Relaxed structures from a DFT study of the etch step (*AsF)(*F)GaF2 → the surface without it + GaF3(g) (GaF3 leaving; once the site has reacted with 3 F2) on bare GaAs(110)

They can include metastable forms and reference structures, such as a clean host or a free molecule. Learned potentials proposed many of the starting structures, and made any amorphous part.

A slab (30 As and 30 Ga atoms), relaxed in r2SCAN+rVV10 with the first 24 atoms held:
60
Lattice="11.9803 0 0 0 11.2952 0 0 0 22.5" pbc="T T F"
As 1.997 1.584 6
As 5.99 1.583 6
As 9.984 1.584 6
As 1.997 7.231 6
As 5.99 7.231 6
As 9.984 7.231 6
Ga 0 0.397 6.671
Ga 3.993 0.396 6.671
Ga 7.987 0.396 6.671
Ga 0 6.044 6.671
Ga 3.993 6.044 6.671
Ga 7.987 6.044 6.671
Ga 1.996 2.787 8.159
Ga 5.99 2.787 8.159
Ga 9.984 2.787 8.159
As 0 4.211 8.239
As 3.993 4.21 8.239
As 7.987 4.21 8.239
Ga 1.997 8.434 8.158
Ga 5.99 8.434 8.159
Ga 9.984 8.434 8.158
As 0 9.858 8.238
As 3.993 9.858 8.238
As 7.987 9.858 8.238
As 1.997 1.431 10.23
As 5.99 1.432 10.231
As 9.984 1.431 10.23
Ga -0.001 5.644 10.234
Ga 3.993 5.645 10.233
Ga 7.986 5.645 10.232
As 1.996 7.079 10.231
As 5.99 7.08 10.233
As 9.983 7.08 10.23
Ga 0.001 11.292 10.233
Ga 3.994 11.293 10.233
Ga 7.985 11.293 10.232
As 0 4.209 12.228
As 3.994 4.21 12.227
As 7.988 4.209 12.227
As 0 9.857 12.227
As 3.993 9.858 12.228
As 7.986 9.858 12.226
Ga 1.997 2.787 12.302
Ga 5.99 2.787 12.303
Ga 9.985 2.785 12.302
Ga 1.997 8.435 12.303
Ga 5.99 8.435 12.304
Ga 9.983 8.435 12.301
Ga 0 0.4 13.79
Ga 3.995 0.399 13.792
Ga 7.988 0.399 13.792
Ga 3.994 6.047 13.791
Ga 7.986 6.045 13.79
Ga 11.976 6.046 13.794
As 1.998 1.585 14.461
As 5.992 1.586 14.463
As 9.985 1.587 14.464
As 1.995 7.23 14.46
As 5.992 7.236 14.462
As 9.981 7.236 14.461

A slab (30 As, 2 F and 30 Ga atoms), relaxed in r2SCAN+rVV10 with the first 24 atoms held:
62
Lattice="11.9803 0 0 0 11.2952 0 0 0 22.5" pbc="T T F"
As 1.997 1.584 6
As 5.99 1.583 6
As 9.984 1.584 6
As 1.997 7.231 6
As 5.99 7.231 6
As 9.984 7.231 6
Ga 0 0.397 6.671
Ga 3.993 0.396 6.671
Ga 7.987 0.396 6.671
Ga 0 6.044 6.671
Ga 3.993 6.044 6.671
Ga 7.987 6.044 6.671
Ga 1.996 2.787 8.159
Ga 5.99 2.787 8.159
Ga 9.984 2.787 8.159
As 0 4.211 8.239
As 3.993 4.21 8.239
As 7.987 4.21 8.239
Ga 1.997 8.434 8.158
Ga 5.99 8.434 8.159
Ga 9.984 8.434 8.158
As 0 9.858 8.238
As 3.993 9.858 8.238
As 7.987 9.858 8.238
As 1.995 1.433 10.232
As 5.984 1.397 10.187
As 9.991 1.428 10.234
Ga 0.002 5.635 10.239
Ga 3.987 5.651 10.239
Ga 7.987 5.651 10.237
As 1.99 7.083 10.233
As 5.988 7.089 10.245
As 9.992 7.076 10.227
Ga 0.007 11.284 10.243
Ga 3.971 11.281 10.239
Ga 8.002 11.291 10.224
Ga 5.973 2.838 12.155
As 0.012 4.198 12.231
As 3.97 4.22 12.244
As 7.989 4.208 12.234
As 7.994 9.832 12.203
As 3.992 9.902 12.237
Ga 1.999 2.745 12.328
Ga 9.989 2.788 12.3
Ga 2.022 8.437 12.31
Ga 5.953 8.439 12.332
Ga 10.007 8.42 12.301
As 0.013 9.867 12.251
Ga 8.179 0.319 13.795
Ga 0.018 0.405 13.836
Ga 0.007 6.043 13.79
Ga 3.995 6.062 13.821
Ga 7.968 6.051 13.798
As 5.947 1.281 14.074
Ga 3.727 0.017 14.225
As 1.959 1.638 14.515
As 10.02 1.628 14.51
As 1.99 7.243 14.474
As 9.982 7.222 14.456
As 5.992 7.251 14.49
F 6.109 2.466 15.38
F 3.907 10.207 15.599

A slab (30 As, 4 F and 30 Ga atoms), relaxed in r2SCAN+rVV10 with the first 24 atoms held:
64
Lattice="11.9803 0 0 0 11.2952 0 0 0 22.5" pbc="T T F"
As 1.997 1.584 6
As 5.99 1.583 6
As 9.984 1.584 6
As 1.997 7.231 6
As 5.99 7.231 6
As 9.984 7.231 6
Ga 0 0.397 6.671
Ga 3.993 0.396 6.671
Ga 7.987 0.396 6.671
Ga 0 6.044 6.671
Ga 3.993 6.044 6.671
Ga 7.987 6.044 6.671
Ga 1.996 2.787 8.159
Ga 5.99 2.787 8.159
Ga 9.984 2.787 8.159
As 0 4.211 8.239
As 3.993 4.21 8.239
As 7.987 4.21 8.239
Ga 1.997 8.434 8.158
Ga 5.99 8.434 8.159
Ga 9.984 8.434 8.158
As 0 9.858 8.238
As 3.993 9.858 8.238
As 7.987 9.858 8.238
Ga 8.015 0 10.237
As 1.98 1.433 10.23
As 5.984 1.4 10.193
As 10.008 1.424 10.229
Ga 3.963 5.653 10.227
Ga 8.008 5.655 10.223
As 1.982 7.088 10.244
As 5.987 7.061 10.21
As 9.997 7.082 10.24
Ga 3.958 11.288 10.244
Ga 0.002 5.626 10.25
Ga 0.009 11.261 10.253
Ga 5.969 2.819 12.184
As 3.94 4.185 12.206
As 8.02 4.161 12.18
Ga 5.955 8.544 12.167
As 8.022 9.861 12.244
Ga 10.027 2.72 12.334
As 0.015 4.2 12.252
Ga 10.051 8.449 12.304
Ga 1.981 8.469 12.305
As 0.012 9.929 12.275
As 3.965 9.932 12.263
Ga 1.963 2.676 12.372
Ga 3.731 5.944 13.828
Ga 8.255 5.913 13.783
Ga 0.017 6.043 13.825
Ga 8.189 0.361 13.861
As 5.935 1.286 14.107
As 6.009 6.915 14.054
Ga 3.697 0.045 14.292
Ga 0.002 0.15 14.252
As 10.035 1.652 14.537
As 1.946 7.324 14.546
As 10.035 7.287 14.528
As 1.932 1.639 14.551
F 6.091 2.507 15.381
F 6.111 7.983 15.44
F 11.896 10.162 15.492
F 3.943 10.152 15.577

A slab (30 As, 4 F and 30 Ga atoms), relaxed in r2SCAN+rVV10 with the first 24 atoms held:
64
Lattice="11.9803 0 0 0 11.2952 0 0 0 22.5" pbc="T T F"
As 1.997 1.584 6
As 5.99 1.583 6
As 9.984 1.584 6
As 1.997 7.231 6
As 5.99 7.231 6
As 9.984 7.231 6
Ga 0 0.397 6.671
Ga 3.993 0.396 6.671
Ga 7.987 0.396 6.671
Ga 0 6.044 6.671
Ga 3.993 6.044 6.671
Ga 7.987 6.044 6.671
Ga 1.996 2.787 8.159
Ga 5.99 2.787 8.159
Ga 9.984 2.787 8.159
As 0 4.211 8.239
As 3.993 4.21 8.239
As 7.987 4.21 8.239
Ga 1.997 8.434 8.158
Ga 5.99 8.434 8.159
Ga 9.984 8.434 8.158
As 0 9.858 8.238
As 3.993 9.858 8.238
As 7.987 9.858 8.238
Ga 11.954 0.002 10.223
As 1.988 1.422 10.218
As 5.99 1.37 10.176
As 9.964 1.428 10.239
Ga 4.04 5.678 10.204
Ga 11.953 5.651 10.218
As 1.998 7.046 10.202
As 9.976 7.092 10.239
Ga 7.995 11.255 10.247
Ga 7.991 5.64 10.256
As 6.008 7.127 10.27
Ga 3.965 11.266 10.285
As 4.076 4.164 12.122
Ga 1.98 8.538 12.144
Ga 6.065 2.718 12.196
As 0.021 4.156 12.161
As 8.035 4.179 12.243
As 11.955 9.925 12.217
Ga 2.067 2.759 12.282
Ga 9.991 8.46 12.305
As 7.968 9.869 12.284
Ga 10.019 2.702 12.369
Ga 5.92 8.483 12.378
As 3.942 9.966 12.374
Ga 8.112 0.434 13.848
Ga 4.268 5.867 13.772
Ga 11.747 5.886 13.783
Ga 7.975 6.004 13.817
Ga 0.155 0.306 14.026
As 2.019 6.867 14.031
As 5.926 1.391 14.259
As 1.952 1.887 14.498
As 9.948 7.25 14.504
Ga 3.114 11.092 14.498
As 10.083 1.552 14.564
As 6.028 7.246 14.552
F 1.31 10.289 14.956
F 6.418 2.801 15.257
F 2.086 7.755 15.533
F 4.051 10.28 15.741

A slab (30 As, 4 F and 30 Ga atoms), relaxed in r2SCAN+rVV10 with the first 24 atoms held:
64
Lattice="11.9803 0 0 0 11.2952 0 0 0 22.5" pbc="T T F"
As 1.997 1.584 6
As 5.99 1.583 6
As 9.984 1.584 6
As 1.997 7.231 6
As 5.99 7.231 6
As 9.984 7.231 6
Ga 0 0.397 6.671
Ga 3.993 0.396 6.671
Ga 7.987 0.396 6.671
Ga 0 6.044 6.671
Ga 3.993 6.044 6.671
Ga 7.987 6.044 6.671
Ga 1.996 2.787 8.159
Ga 5.99 2.787 8.159
Ga 9.984 2.787 8.159
As 0 4.211 8.239
As 3.993 4.21 8.239
As 7.987 4.21 8.239
Ga 1.997 8.434 8.158
Ga 5.99 8.434 8.159
Ga 9.984 8.434 8.158
As 0 9.858 8.238
As 3.993 9.858 8.238
As 7.987 9.858 8.238
As 1.981 1.413 10.206
As 5.978 1.386 10.195
As 9.99 1.424 10.239
Ga 8.01 5.648 10.238
Ga 11.97 5.639 10.235
Ga 3.998 5.677 10.204
As 1.987 7.072 10.225
As 5.999 7.095 10.23
As 9.99 7.092 10.24
Ga 8 11.279 10.243
Ga 11.965 11.27 10.234
Ga 3.954 11.264 10.287
As 4.045 4.189 12.141
Ga 6.03 2.728 12.235
Ga 2.046 2.762 12.249
As 8.049 4.135 12.192
As 0.033 4.194 12.21
Ga 5.916 8.564 12.218
As 0.001 9.901 12.235
Ga 1.983 8.437 12.279
Ga 9.999 8.46 12.307
As 7.985 9.881 12.273
Ga 10.064 2.698 12.368
As 3.909 9.962 12.373
Ga 3.746 5.884 13.797
Ga 8.243 5.888 13.794
Ga 0.026 6.007 13.796
Ga 8.103 0.434 13.851
Ga 0.141 0.298 14.033
As 6.001 6.893 14.069
As 5.921 1.39 14.291
As 1.94 1.889 14.471
As 1.963 7.258 14.516
As 10.047 7.252 14.506
Ga 3.106 11.103 14.512
As 10.075 1.552 14.565
F 1.279 10.315 15.022
F 6.446 2.782 15.295
F 6.084 7.932 15.478
F 4.001 10.26 15.76

A slab (30 As, 4 F and 30 Ga atoms), relaxed in r2SCAN+rVV10 with the first 24 atoms held:
64
Lattice="11.9803 0 0 0 11.2952 0 0 0 22.5" pbc="T T F"
As 1.997 1.584 6
As 5.99 1.583 6
As 9.984 1.584 6
As 1.997 7.231 6
As 5.99 7.231 6
As 9.984 7.231 6
Ga 0 0.397 6.671
Ga 3.993 0.396 6.671
Ga 7.987 0.396 6.671
Ga 0 6.044 6.671
Ga 3.993 6.044 6.671
Ga 7.987 6.044 6.671
Ga 1.996 2.787 8.159
Ga 5.99 2.787 8.159
Ga 9.984 2.787 8.159
As 0 4.211 8.239
As 3.993 4.21 8.239
As 7.987 4.21 8.239
Ga 1.997 8.434 8.158
Ga 5.99 8.434 8.159
Ga 9.984 8.434 8.158
As 0 9.858 8.238
As 3.993 9.858 8.238
As 7.987 9.858 8.238
Ga 3.989 0.055 10.199
As 1.981 1.43 10.238
As 6.013 1.414 10.219
Ga 11.94 5.642 10.231
Ga 4.004 5.653 10.226
As 1.979 7.056 10.209
As 6.006 7.074 10.22
As 9.978 7.114 10.249
Ga 8.013 11.275 10.241
Ga 11.96 11.282 10.24
As 9.985 1.443 10.251
Ga 8.015 5.63 10.25
As 3.961 9.65 11.989
As 0.009 4.204 12.206
As 4.046 4.222 12.194
As 8.017 4.193 12.239
Ga 2.054 2.826 12.268
Ga 6.022 2.775 12.26
Ga 1.875 8.361 12.301
Ga 6.057 8.372 12.33
Ga 10.003 8.465 12.35
As 7.985 9.887 12.263
As 11.977 9.939 12.261
Ga 10.006 2.748 12.379
F 3.888 10.692 13.575
Ga 8.007 0.433 13.845
Ga 0.002 6.023 13.793
Ga 4.004 6.035 13.786
Ga 7.994 6.017 13.818
Ga 0.008 0.358 14.039
As 5.937 1.56 14.415
As 1.682 2.094 14.536
As 2.003 7.214 14.471
As 5.997 7.22 14.49
As 9.993 7.217 14.482
As 9.96 1.583 14.564
Ga 2.809 0.133 15.131
F 6.736 2.941 15.244
F 1.129 10.455 15.225
F 3.768 10.621 16.327

A slab (30 As, 4 F and 30 Ga atoms), relaxed in r2SCAN+rVV10 with the first 24 atoms held:
64
Lattice="11.9803 0 0 0 11.2952 0 0 0 25" pbc="T T F"
As 1.997 1.584 6
As 5.99 1.583 6.001
As 9.984 1.584 6
As 1.997 7.231 6
As 5.99 7.231 6
As 9.984 7.231 6
Ga 0 0.397 6.671
Ga 3.993 0.396 6.671
Ga 7.987 0.396 6.671
Ga 0 6.044 6.671
Ga 3.993 6.044 6.671
Ga 7.987 6.044 6.671
Ga 1.996 2.787 8.159
Ga 5.99 2.787 8.159
Ga 9.984 2.787 8.159
As 0 4.211 8.239
As 3.993 4.21 8.239
As 7.987 4.21 8.239
Ga 1.997 8.434 8.158
Ga 5.99 8.434 8.159
Ga 9.984 8.434 8.158
As 0 9.858 8.238
As 3.993 9.858 8.238
As 7.987 9.858 8.238
Ga 11.954 0.002 10.223
As 1.988 1.423 10.218
As 5.99 1.369 10.176
As 9.964 1.428 10.239
Ga 4.04 5.678 10.203
Ga 11.953 5.651 10.218
As 1.997 7.046 10.203
As 9.976 7.093 10.24
Ga 7.995 11.255 10.247
Ga 7.991 5.64 10.257
As 6.008 7.127 10.27
Ga 3.964 11.266 10.285
As 4.076 4.164 12.122
Ga 1.98 8.538 12.144
Ga 6.065 2.717 12.196
As 0.02 4.157 12.161
As 8.034 4.179 12.243
As 11.955 9.926 12.218
Ga 2.066 2.76 12.282
Ga 9.991 8.46 12.305
As 7.968 9.869 12.283
Ga 10.018 2.702 12.37
Ga 5.919 8.483 12.378
As 3.942 9.966 12.374
Ga 8.112 0.435 13.846
Ga 4.268 5.867 13.771
Ga 11.745 5.886 13.783
Ga 7.974 6.004 13.817
Ga 0.154 0.307 14.026
As 2.019 6.866 14.029
As 5.928 1.396 14.264
As 1.952 1.888 14.499
As 9.947 7.25 14.505
Ga 3.114 11.093 14.498
As 10.082 1.552 14.564
As 6.027 7.246 14.553
F 1.311 10.29 14.957
F 6.431 2.807 15.255
F 2.087 7.755 15.531
F 4.055 10.28 15.738

A slab (30 As, 6 F and 30 Ga atoms), relaxed in r2SCAN+rVV10 with the first 24 atoms held:
66
Lattice="11.9803 0 0 0 11.2952 0 0 0 25" pbc="T T F"
As 1.997 1.584 6
As 5.99 1.583 6.001
As 9.984 1.584 6
As 1.997 7.231 6
As 5.99 7.231 6
As 9.984 7.231 6
Ga 0 0.397 6.671
Ga 3.993 0.396 6.671
Ga 7.987 0.396 6.671
Ga 0 6.044 6.671
Ga 3.993 6.044 6.671
Ga 7.987 6.044 6.671
Ga 1.996 2.787 8.159
Ga 5.99 2.787 8.159
Ga 9.984 2.787 8.159
As 0 4.211 8.239
As 3.993 4.21 8.239
As 7.987 4.21 8.239
Ga 1.997 8.434 8.158
Ga 5.99 8.434 8.159
Ga 9.984 8.434 8.158
As 0 9.858 8.238
As 3.993 9.858 8.238
As 7.987 9.858 8.238
Ga 4.005 0.057 10.15
As 1.981 1.409 10.231
As 6.024 1.409 10.202
As 9.97 1.41 10.231
Ga 8.009 5.643 10.227
Ga 0.008 5.684 10.223
Ga 3.952 5.693 10.208
As 6.002 7.053 10.205
As 9.984 7.112 10.257
As 1.987 7.169 10.315
Ga 8.005 11.246 10.252
Ga 11.959 11.256 10.273
As 4.093 9.786 12.007
As 11.967 4.105 12.113
As 4.002 4.168 12.126
Ga 5.997 2.748 12.247
As 7.967 4.21 12.197
Ga 2.038 2.69 12.334
Ga 9.926 2.737 12.318
Ga 6.068 8.357 12.285
As 7.985 9.885 12.308
Ga 10.009 8.459 12.359
As 11.916 10.008 12.374
Ga 1.957 8.657 12.503
F 4.417 11.019 13.282
Ga 11.69 5.784 13.765
Ga 4.225 5.857 13.791
Ga 7.96 5.973 13.829
Ga 7.882 0.481 13.856
As 1.944 6.756 14.141
Ga 11.779 0.469 14.156
F 2.578 9.598 14.402
As 5.855 1.666 14.464
As 9.786 1.728 14.546
As 6.008 7.248 14.517
As 9.94 7.193 14.53
As 1.674 1.975 14.585
F 6.77 3.067 15.166
Ga 2.367 11.133 15.374
F 0.456 10.678 15.635
F 1.859 7.442 15.744
F 3.26 10.829 16.836

A slab (30 As, 6 F and 30 Ga atoms), relaxed in r2SCAN+rVV10 with the first 24 atoms held:
66
Lattice="11.9803 0 0 0 11.2952 0 0 0 25" pbc="T T F"
As 1.997 1.584 6
As 5.99 1.583 6.001
As 9.984 1.584 6
As 1.997 7.231 6
As 5.99 7.231 6
As 9.984 7.231 6
Ga 0 0.397 6.671
Ga 3.993 0.396 6.671
Ga 7.987 0.396 6.671
Ga 0 6.044 6.671
Ga 3.993 6.044 6.671
Ga 7.987 6.044 6.671
Ga 1.996 2.787 8.159
Ga 5.99 2.787 8.159
Ga 9.984 2.787 8.159
As 0 4.211 8.239
As 3.993 4.21 8.239
As 7.987 4.21 8.239
Ga 1.997 8.434 8.158
Ga 5.99 8.434 8.159
Ga 9.984 8.434 8.158
As 0 9.858 8.238
As 3.993 9.858 8.238
As 7.987 9.858 8.238
As 2.022 1.367 10.177
As 5.98 1.374 10.174
As 9.962 1.417 10.233
Ga 7.967 5.639 10.247
Ga 4.029 5.704 10.194
Ga 11.966 5.666 10.219
As 2.001 7.092 10.241
As 9.964 7.075 10.235
As 6.003 7.135 10.264
Ga 4.014 11.183 10.314
Ga 7.986 11.255 10.251
Ga 11.95 11.284 10.251
Ga 2.084 2.88 12.07
Ga 6.033 2.685 12.222
As 11.962 4.143 12.159
As 4.095 4.224 12.158
As 7.986 4.185 12.231
Ga 2.114 8.641 12.182
As 11.954 9.855 12.234
Ga 9.956 2.707 12.339
Ga 9.972 8.41 12.31
Ga 5.847 8.546 12.334
As 7.963 9.846 12.274
As 3.992 10.147 12.502
Ga 7.999 0.415 13.825
Ga 4.234 5.933 13.837
Ga 11.756 5.866 13.791
Ga 7.947 5.999 13.817
Ga 11.811 0.22 13.992
As 1.984 6.927 14.029
As 1.864 1.6 14.156
As 5.881 1.474 14.368
As 9.938 7.213 14.512
As 6.031 7.296 14.527
As 9.934 1.619 14.554
F 1.206 2.945 15.134
F 6.628 2.89 15.208
F 1.872 7.816 15.53
F 0.611 10.514 15.53
F 3.559 10.023 15.636
Ga 2.342 11.24 15.917
F 2.241 0.611 17.516

A slab (30 As, 3 F and 29 Ga atoms), relaxed in r2SCAN+rVV10 with the first 24 atoms held:
62
Lattice="11.9803 0 0 0 11.2952 0 0 0 25" pbc="T T F"
As 1.997 1.584 6
As 5.99 1.583 6.001
As 9.984 1.584 6
As 1.997 7.231 6
As 5.99 7.231 6
As 9.984 7.231 6
Ga 0 0.397 6.671
Ga 3.993 0.396 6.671
Ga 7.987 0.396 6.671
Ga 0 6.044 6.671
Ga 3.993 6.044 6.671
Ga 7.987 6.044 6.671
Ga 1.996 2.787 8.159
Ga 5.99 2.787 8.159
Ga 9.984 2.787 8.159
As 0 4.211 8.239
As 3.993 4.21 8.239
As 7.987 4.21 8.239
Ga 1.997 8.434 8.158
Ga 5.99 8.434 8.159
Ga 9.984 8.434 8.158
As 0 9.858 8.238
As 3.993 9.858 8.238
As 7.987 9.858 8.238
As 2.02 1.386 10.191
As 5.978 1.374 10.178
As 9.973 1.424 10.229
Ga 4.018 5.666 10.218
Ga 7.969 5.653 10.238
Ga 11.975 5.662 10.222
As 2.007 7.083 10.218
As 9.976 7.08 10.236
Ga 7.988 11.267 10.243
Ga 11.971 11.292 10.238
As 5.989 7.12 10.26
Ga 4.001 11.193 10.321
Ga 2.128 8.629 12.14
Ga 2.007 2.705 12.249
Ga 6.01 2.698 12.219
As 0.013 4.166 12.172
As 4.012 4.154 12.17
As 7.964 4.199 12.215
As 11.977 9.866 12.249
Ga 9.964 2.781 12.295
Ga 9.979 8.43 12.304
Ga 5.854 8.542 12.313
As 7.97 9.851 12.262
As 3.998 10.13 12.511
Ga 8.055 0.439 13.782
Ga 11.916 0.443 13.781
Ga 4.243 5.894 13.791
Ga 11.763 5.889 13.802
Ga 7.954 6.002 13.809
As 2.009 6.942 13.998
As 2.025 1.507 14.404
As 5.947 1.484 14.37
As 9.984 1.663 14.499
As 9.934 7.229 14.508
As 6.022 7.274 14.502
F 1.227 2.917 15.215
F 6.697 2.903 15.208
F 1.998 7.992 15.414
